Relaxed surfaces of CuNi2Al (Pmma)

Miller indices refer to the conventional cell with roughly a = 5.0 Å, b = 3.6 Å, c = 5.0 Å. A slab's termination, or an adsorbate's site, needn't be the most stable one. Unless it was free, the lattice is the bulk crystal's, which may come from another functional.

A (210) slab with O added as an adsorbate (Al20Cu20Ni40O), relaxed in RPBE with the first 48 atoms held:
81
Lattice="-10.145 0 0 -5.0725 -9.0009 0 0 0 22.5215" pbc="T T F"
Al -11.495 -6.857 5.789
Al -6.423 -6.857 5.789
Cu -10.156 -4.602 5.77
Cu -5.084 -4.602 5.77
Al -8.795 -2.357 5.789
Al -3.722 -2.357 5.789
Cu -10.134 -0.101 5.77
Cu -5.061 -0.101 5.77
Ni -13.997 -6.866 5.908
Ni -8.924 -6.866 5.908
Ni -12.695 -4.616 5.888
Ni -7.623 -4.616 5.888
Ni -11.365 -2.365 5.908
Ni -6.293 -2.365 5.908
Ni -7.595 -0.115 5.888
Ni -2.522 -0.115 5.888
Al -13.843 -8.293 7.92
Ni -11.342 -8.282 7.911
Al -8.771 -8.293 7.92
Ni -6.269 -8.282 7.911
Ni -12.683 -6.044 7.919
Cu -10.156 -6.022 7.917
Ni -7.611 -6.044 7.919
Cu -5.084 -6.022 7.917
Al -11.519 -3.793 7.92
Ni -8.948 -3.781 7.911
Al -6.447 -3.793 7.92
Ni -3.876 -3.781 7.911
Cu -10.134 -1.521 7.917
Ni -7.607 -1.544 7.919
Cu -5.061 -1.521 7.917
Ni -2.534 -1.544 7.919
Ni -12.681 -7.466 10.011
Cu -10.145 -7.466 10.011
Ni -7.609 -7.466 10.011
Cu -5.072 -7.466 10.011
Ni -11.353 -5.215 10.011
Al -8.771 -5.215 10.011
Ni -6.281 -5.215 10.011
Al -3.699 -5.215 10.011
Cu -10.145 -2.965 10.011
Ni -7.609 -2.965 10.011
Cu -5.072 -2.965 10.011
Ni -2.536 -2.965 10.011
Ni -8.937 -0.715 10.011
Al -6.446 -0.715 10.011
Ni -3.864 -0.715 10.011
Al -1.374 -0.715 10.011
Ni -12.678 -8.894 12.095
Cu -10.135 -8.907 12.099
Ni -7.609 -8.881 12.089
Cu -5.065 -8.911 12.097
Ni -3.856 -6.662 12.116
Al -11.526 -6.629 12.104
Ni -8.945 -6.647 12.097
Al -6.442 -6.635 12.088
Cu -10.164 -4.403 12.118
Ni -7.606 -4.388 12.089
Cu -5.074 -4.398 12.112
Ni -2.536 -4.392 12.101
Ni -11.351 -2.155 12.128
Ni -6.262 -2.155 12.117
Al -8.768 -2.136 12.09
Al -3.689 -2.146 12.114
Ni -11.39 -8.054 14.098
Ni -6.302 -8.062 14.105
Ni -7.626 -5.815 14.125
Ni -8.912 -3.551 14.1
Ni -7.599 -1.31 14.127
Ni -2.533 -1.248 14.116
Al -13.888 -8.085 14.228
Al -8.805 -8.061 14.228
Cu -5.132 -5.854 14.233
Ni -12.73 -5.839 14.22
Cu -10.127 -5.847 14.213
Al -6.448 -3.572 14.236
Ni -3.912 -3.557 14.2
Cu -5.075 -1.31 14.236
Al -11.379 -3.494 14.302
Cu -10.121 -1.306 14.257
O -2.53 -4.266 15.292

A (210) slab with O added as an adsorbate (Al20Cu20Ni40O), relaxed in RPBE with the first 48 atoms held:
81
Lattice="-10.145 0 0 -5.0725 -9.0009 0 0 0 22.5215" pbc="T T F"
Al -11.495 -6.857 5.789
Al -6.423 -6.857 5.789
Cu -10.156 -4.602 5.77
Cu -5.084 -4.602 5.77
Al -8.795 -2.357 5.789
Al -3.722 -2.357 5.789
Cu -10.134 -0.101 5.77
Cu -5.061 -0.101 5.77
Ni -13.997 -6.866 5.908
Ni -8.924 -6.866 5.908
Ni -12.695 -4.616 5.888
Ni -7.623 -4.616 5.888
Ni -11.365 -2.365 5.908
Ni -6.293 -2.365 5.908
Ni -7.595 -0.115 5.888
Ni -2.522 -0.115 5.888
Al -13.843 -8.293 7.92
Ni -11.342 -8.282 7.911
Al -8.771 -8.293 7.92
Ni -6.269 -8.282 7.911
Ni -12.683 -6.044 7.919
Cu -10.156 -6.022 7.917
Ni -7.611 -6.044 7.919
Cu -5.084 -6.022 7.917
Al -11.519 -3.793 7.92
Ni -8.948 -3.781 7.911
Al -6.447 -3.793 7.92
Ni -3.876 -3.781 7.911
Cu -10.134 -1.521 7.917
Ni -7.607 -1.544 7.919
Cu -5.061 -1.521 7.917
Ni -2.534 -1.544 7.919
Ni -12.681 -7.466 10.011
Cu -10.145 -7.466 10.011
Ni -7.609 -7.466 10.011
Cu -5.072 -7.466 10.011
Ni -11.353 -5.215 10.011
Al -8.771 -5.215 10.011
Ni -6.281 -5.215 10.011
Al -3.699 -5.215 10.011
Cu -10.145 -2.965 10.011
Ni -7.609 -2.965 10.011
Cu -5.072 -2.965 10.011
Ni -2.536 -2.965 10.011
Ni -8.937 -0.715 10.011
Al -6.446 -0.715 10.011
Ni -3.864 -0.715 10.011
Al -1.374 -0.715 10.011
Ni -12.681 -8.892 12.088
Cu -10.123 -8.901 12.13
Ni -7.609 -8.896 12.133
Cu -5.061 -8.917 12.088
Ni -8.945 -6.663 12.137
Ni -3.874 -6.654 12.11
Al -11.521 -6.634 12.089
Al -6.446 -6.635 12.092
Cu -10.15 -4.412 12.095
Ni -7.612 -4.382 12.086
Cu -5.083 -4.41 12.097
Ni -2.537 -4.389 12.09
Ni -1.212 -2.151 12.123
Al -8.765 -2.141 12.092
Ni -6.245 -2.142 12.131
Al -3.691 -2.131 12.111
Ni -11.427 -8.044 14.081
Ni -6.246 -8.033 14.082
Ni -12.701 -5.81 14.131
Ni -7.625 -5.801 14.123
Ni -8.929 -3.565 14.106
Ni -3.852 -3.604 14.095
Ni -7.622 -1.312 14.123
Al -13.882 -8.073 14.229
Cu -10.167 -5.824 14.248
Al -11.485 -3.585 14.214
Al -6.442 -3.582 14.214
Ni -2.483 -1.353 14.204
Cu -10.13 -1.329 14.23
Al -8.783 -7.989 14.348
Cu -5.087 -5.82 14.256
Cu -5.131 -1.364 14.292
O -3.732 -0.475 15.355
